Relaxed surfaces of AlTi3Ga2 (P4/mmm)

Miller indices refer to the conventional cell with roughly a = 2.8 Å, c = 11.9 Å. A slab's termination, or an adsorbate's site, needn't be the most stable one. Unless it was free, the lattice is the bulk crystal's, which may come from another functional.

A (110) slab (5 Al, 10 Ga and 15 Ti atoms), relaxed in RPBE:
30
Lattice="4.0228 0 0 0 12.1222 0 0 0 22.7456" pbc="T T F"
Ga 0 4.06 7.291
Ga 0 8.062 7.291
Al 0 0 7.389
Ti 2.011 2.067 7.4
Ti 2.011 6.061 7.39
Ti 2.011 10.055 7.4
Al 2.011 0 9.322
Ga 2.011 4.064 9.313
Ga 2.011 8.058 9.313
Ti 0 2.062 9.39
Ti 0 6.061 9.385
Ti 0 10.061 9.39
Al 0 0 11.373
Ti 2.011 2.06 11.373
Ga 0 4.064 11.373
Ti 2.011 6.061 11.373
Ga 0 8.058 11.373
Ti 2.011 10.062 11.373
Al 2.011 0 13.423
Ti 0 2.062 13.356
Ga 2.011 4.064 13.433
Ti 0 6.061 13.36
Ga 2.011 8.058 13.433
Ti 0 10.061 13.356
Ti 2.011 2.067 15.345
Ti 2.011 10.055 15.345
Al 0 0 15.357
Ti 2.011 6.061 15.356
Ga 0 4.06 15.455
Ga 0 8.062 15.455

A (110) slab with H added as an adsorbate (10 Al, 20 Ga, 1 H and 30 Ti atoms), relaxed in RPBE with the first 36 atoms held:
61
Lattice="8.0456 0 0 0 12.1222 0 0 0 22.7456" pbc="T T F"
Ga 0 4.06 6.041
Ga 4.023 4.06 6.041
Ga 0 8.062 6.041
Ga 4.023 8.062 6.041
Al 0 0 6.139
Al 4.023 0 6.139
Ti 2.011 6.061 6.14
Ti 6.034 6.061 6.14
Ti 2.011 2.067 6.15
Ti 6.034 2.067 6.15
Ti 2.011 10.055 6.15
Ti 6.034 10.055 6.15
Al 2.011 0 8.072
Al 6.034 0 8.072
Ti 0 2.062 8.14
Ti 4.023 2.062 8.14
Ga 2.011 4.064 8.063
Ga 6.034 4.064 8.063
Ti 0 6.061 8.135
Ti 4.023 6.061 8.135
Ga 2.011 8.058 8.063
Ga 6.034 8.058 8.063
Ti 0 10.061 8.14
Ti 4.023 10.061 8.14
Al 0 0 10.123
Al 4.023 0 10.123
Ti 2.011 2.06 10.123
Ti 6.034 2.06 10.123
Ga 0 4.064 10.123
Ga 4.023 4.064 10.123
Ti 2.011 6.061 10.123
Ti 6.034 6.061 10.123
Ga 0 8.058 10.123
Ga 4.023 8.058 10.123
Ti 2.011 10.062 10.123
Ti 6.034 10.062 10.123
Al 2.016 0 12.114
Al 6.029 0 12.136
Ti 0.013 2.038 12.121
Ti 4.013 2.045 12.119
Ti 0.006 6.061 12.119
Ti 4.016 6.061 12.119
Ti 0.013 10.085 12.121
Ti 4.013 10.078 12.119
Ga 2.01 4.045 12.213
Ga 6.035 4.056 12.183
Ga 2.01 8.077 12.213
Ga 6.035 8.066 12.183
Al 4.096 0 14.094
Al 7.985 0 14.098
Ti 6.042 2.07 14.093
Ti 2.013 6.061 14.113
Ti 6.031 6.061 14.107
Ti 6.042 10.052 14.093
Ti 2.005 1.954 14.152
Ga 0.017 4.047 14.21
Ga 4.007 4.045 14.21
Ga 0.017 8.075 14.21
Ga 4.007 8.077 14.21
Ti 2.005 10.168 14.152
H 1.749 0 14.879

A (110) slab with H added as an adsorbate (10 Al, 20 Ga, 1 H and 30 Ti atoms), relaxed in RPBE with the first 36 atoms held:
61
Lattice="8.0456 0 0 0 12.1222 0 0 0 22.7456" pbc="T T F"
Ga 0 4.06 6.041
Ga 4.023 4.06 6.041
Ga 0 8.062 6.041
Ga 4.023 8.062 6.041
Al 0 0 6.139
Al 4.023 0 6.139
Ti 2.011 6.061 6.14
Ti 6.034 6.061 6.14
Ti 2.011 2.067 6.15
Ti 6.034 2.067 6.15
Ti 2.011 10.055 6.15
Ti 6.034 10.055 6.15
Al 2.011 0 8.072
Al 6.034 0 8.072
Ti 0 2.062 8.14
Ti 4.023 2.062 8.14
Ga 2.011 4.064 8.063
Ga 6.034 4.064 8.063
Ti 0 6.061 8.135
Ti 4.023 6.061 8.135
Ga 2.011 8.058 8.063
Ga 6.034 8.058 8.063
Ti 0 10.061 8.14
Ti 4.023 10.061 8.14
Al 0 0 10.123
Al 4.023 0 10.123
Ti 2.011 2.06 10.123
Ti 6.034 2.06 10.123
Ga 0 4.064 10.123
Ga 4.023 4.064 10.123
Ti 2.011 6.061 10.123
Ti 6.034 6.061 10.123
Ga 0 8.058 10.123
Ga 4.023 8.058 10.123
Ti 2.011 10.062 10.123
Ti 6.034 10.062 10.123
Ti 0 2.055 12.114
Ti 4.023 2.064 12.116
Ti 0 6.068 12.107
Ti 4.023 6.054 12.11
Ti 0 10.06 12.104
Ti 4.023 10.068 12.108
Ga 2.004 4.062 12.185
Ga 6.042 4.062 12.185
Ga 2.012 8.059 12.18
Ga 6.033 8.059 12.18
Al 2.012 12.12 12.174
Al 6.033 12.12 12.174
H 0 1.827 14.041
Al 4.023 0.007 14.114
Ti 1.995 2.066 14.097
Ti 6.05 2.066 14.097
Ti 2.032 6.068 14.108
Ti 6.013 6.068 14.108
Ti 2.033 10.048 14.101
Ti 6.013 10.048 14.101
Al 0 12.002 14.146
Ga 4.023 4.055 14.205
Ga 0 8.064 14.211
Ga 4.023 8.062 14.202
Ga 0 4.18 14.251

A (110) slab with H added as an adsorbate (10 Al, 20 Ga, 1 H and 30 Ti atoms), relaxed in RPBE with the first 36 atoms held:
61
Lattice="8.0456 0 0 0 12.1222 0 0 0 22.7456" pbc="T T F"
Ga 0 4.06 6.041
Ga 4.023 4.06 6.041
Ga 0 8.062 6.041
Ga 4.023 8.062 6.041
Al 0 0 6.139
Al 4.023 0 6.139
Ti 2.011 6.061 6.14
Ti 6.034 6.061 6.14
Ti 2.011 2.067 6.15
Ti 6.034 2.067 6.15
Ti 2.011 10.055 6.15
Ti 6.034 10.055 6.15
Al 2.011 0 8.072
Al 6.034 0 8.072
Ti 0 2.062 8.14
Ti 4.023 2.062 8.14
Ga 2.011 4.064 8.063
Ga 6.034 4.064 8.063
Ti 0 6.061 8.135
Ti 4.023 6.061 8.135
Ga 2.011 8.058 8.063
Ga 6.034 8.058 8.063
Ti 0 10.061 8.14
Ti 4.023 10.061 8.14
Al 0 0 10.123
Al 4.023 0 10.123
Ti 2.011 2.06 10.123
Ti 6.034 2.06 10.123
Ga 0 4.064 10.123
Ga 4.023 4.064 10.123
Ti 2.011 6.061 10.123
Ti 6.034 6.061 10.123
Ga 0 8.058 10.123
Ga 4.023 8.058 10.123
Ti 2.011 10.062 10.123
Ti 6.034 10.062 10.123
Ti 0 2.081 12.107
Ti 4.023 2.071 12.101
Ti 0 6.061 12.109
Ti 4.023 6.061 12.106
Ti 0 10.042 12.107
Ti 4.023 10.052 12.101
Al 2.023 0 12.19
Al 6.022 0 12.19
Ga 2.011 4.071 12.174
Ga 6.034 4.071 12.174
Ga 2.011 8.051 12.174
Ga 6.034 8.051 12.174
Al 0 0 14.025
Al 4.023 0 14.107
Ti 2.044 2.106 14.087
Ti 6.001 2.106 14.087
Ti 2.004 6.061 14.105
Ti 6.042 6.061 14.105
Ti 2.044 10.016 14.087
Ti 6.001 10.016 14.087
Ga 0 4.058 14.207
Ga 4.023 4.073 14.198
Ga 4.023 8.049 14.198
Ga 0 8.064 14.207
H 0 0 15.681

A (110) slab with N added as an adsorbate (10 Al, 20 Ga, 1 N and 30 Ti atoms), relaxed in RPBE with the first 36 atoms held:
61
Lattice="8.0456 0 0 0 12.1222 0 0 0 22.7456" pbc="T T F"
Ga 0 4.06 6.041
Ga 4.023 4.06 6.041
Ga 0 8.062 6.041
Ga 4.023 8.062 6.041
Al 0 0 6.139
Al 4.023 0 6.139
Ti 2.011 6.061 6.14
Ti 6.034 6.061 6.14
Ti 2.011 2.067 6.15
Ti 6.034 2.067 6.15
Ti 2.011 10.055 6.15
Ti 6.034 10.055 6.15
Al 2.011 0 8.072
Al 6.034 0 8.072
Ti 0 2.062 8.14
Ti 4.023 2.062 8.14
Ga 2.011 4.064 8.063
Ga 6.034 4.064 8.063
Ti 0 6.061 8.135
Ti 4.023 6.061 8.135
Ga 2.011 8.058 8.063
Ga 6.034 8.058 8.063
Ti 0 10.061 8.14
Ti 4.023 10.061 8.14
Al 0 0 10.123
Al 4.023 0 10.123
Ti 2.011 2.06 10.123
Ti 6.034 2.06 10.123
Ga 0 4.064 10.123
Ga 4.023 4.064 10.123
Ti 2.011 6.061 10.123
Ti 6.034 6.061 10.123
Ga 0 8.058 10.123
Ga 4.023 8.058 10.123
Ti 2.011 10.062 10.123
Ti 6.034 10.062 10.123
Ti 0 2.023 12.121
Ti 4.023 2.064 12.111
Ti 0 6.096 12.116
Ti 4.023 6.066 12.112
Ti 0 10.048 12.117
Ti 4.023 10.063 12.09
Al 2.025 0.006 12.159
Al 6.02 0.006 12.159
Ga 2 4.067 12.183
Ga 6.046 4.067 12.183
Ga 2.015 8.061 12.183
Ga 6.031 8.061 12.183
Al 4.023 0 14.102
Ti 2.021 2.07 14.099
Ti 6.024 2.07 14.099
Ti 2.043 6.075 14.117
Ti 6.004 6.075 14.117
Ti 1.975 10.062 14.119
Ti 6.071 10.062 14.119
Al 0 0.066 14.191
Ga 0 4.071 14.193
Ga 4.023 4.057 14.199
Ga 4.023 8.075 14.187
N 0 10.171 14.288
Ga 0 7.899 14.41

A (110) slab with N added as an adsorbate (10 Al, 20 Ga, 1 N and 30 Ti atoms), relaxed in RPBE with the first 36 atoms held:
61
Lattice="8.0456 0 0 0 12.1222 0 0 0 22.7456" pbc="T T F"
Ga 0 4.06 6.041
Ga 4.023 4.06 6.041
Ga 0 8.062 6.041
Ga 4.023 8.062 6.041
Al 0 0 6.139
Al 4.023 0 6.139
Ti 2.011 6.061 6.14
Ti 6.034 6.061 6.14
Ti 2.011 2.067 6.15
Ti 6.034 2.067 6.15
Ti 2.011 10.055 6.15
Ti 6.034 10.055 6.15
Al 2.011 0 8.072
Al 6.034 0 8.072
Ti 0 2.062 8.14
Ti 4.023 2.062 8.14
Ga 2.011 4.064 8.063
Ga 6.034 4.064 8.063
Ti 0 6.061 8.135
Ti 4.023 6.061 8.135
Ga 2.011 8.058 8.063
Ga 6.034 8.058 8.063
Ti 0 10.061 8.14
Ti 4.023 10.061 8.14
Al 0 0 10.123
Al 4.023 0 10.123
Ti 2.011 2.06 10.123
Ti 6.034 2.06 10.123
Ga 0 4.064 10.123
Ga 4.023 4.064 10.123
Ti 2.011 6.061 10.123
Ti 6.034 6.061 10.123
Ga 0 8.058 10.123
Ga 4.023 8.058 10.123
Ti 2.011 10.062 10.123
Ti 6.034 10.062 10.123
Al 2.011 0 12.116
Al 6.034 0 12.12
Ti 0.011 2.039 12.122
Ti 4.011 2.039 12.122
Ti 0.009 6.061 12.122
Ti 4.014 6.061 12.122
Ti 0.011 10.083 12.121
Ti 4.011 10.083 12.122
Ga 2.011 4.042 12.214
Ga 6.034 4.057 12.183
Ga 2.011 8.08 12.214
Ga 6.034 8.065 12.183
Al 0.032 0 14.102
Al 3.99 0 14.102
Ti 6.034 2.056 14.084
Ti 2.011 6.061 14.123
Ti 6.034 6.061 14.102
Ti 6.034 10.066 14.084
Ti 2.011 1.949 14.19
Ga 0.008 4.054 14.21
Ga 4.014 4.054 14.21
Ga 0.008 8.068 14.21
Ga 4.014 8.068 14.21
Ti 2.011 10.174 14.19
N 2.011 0 14.713
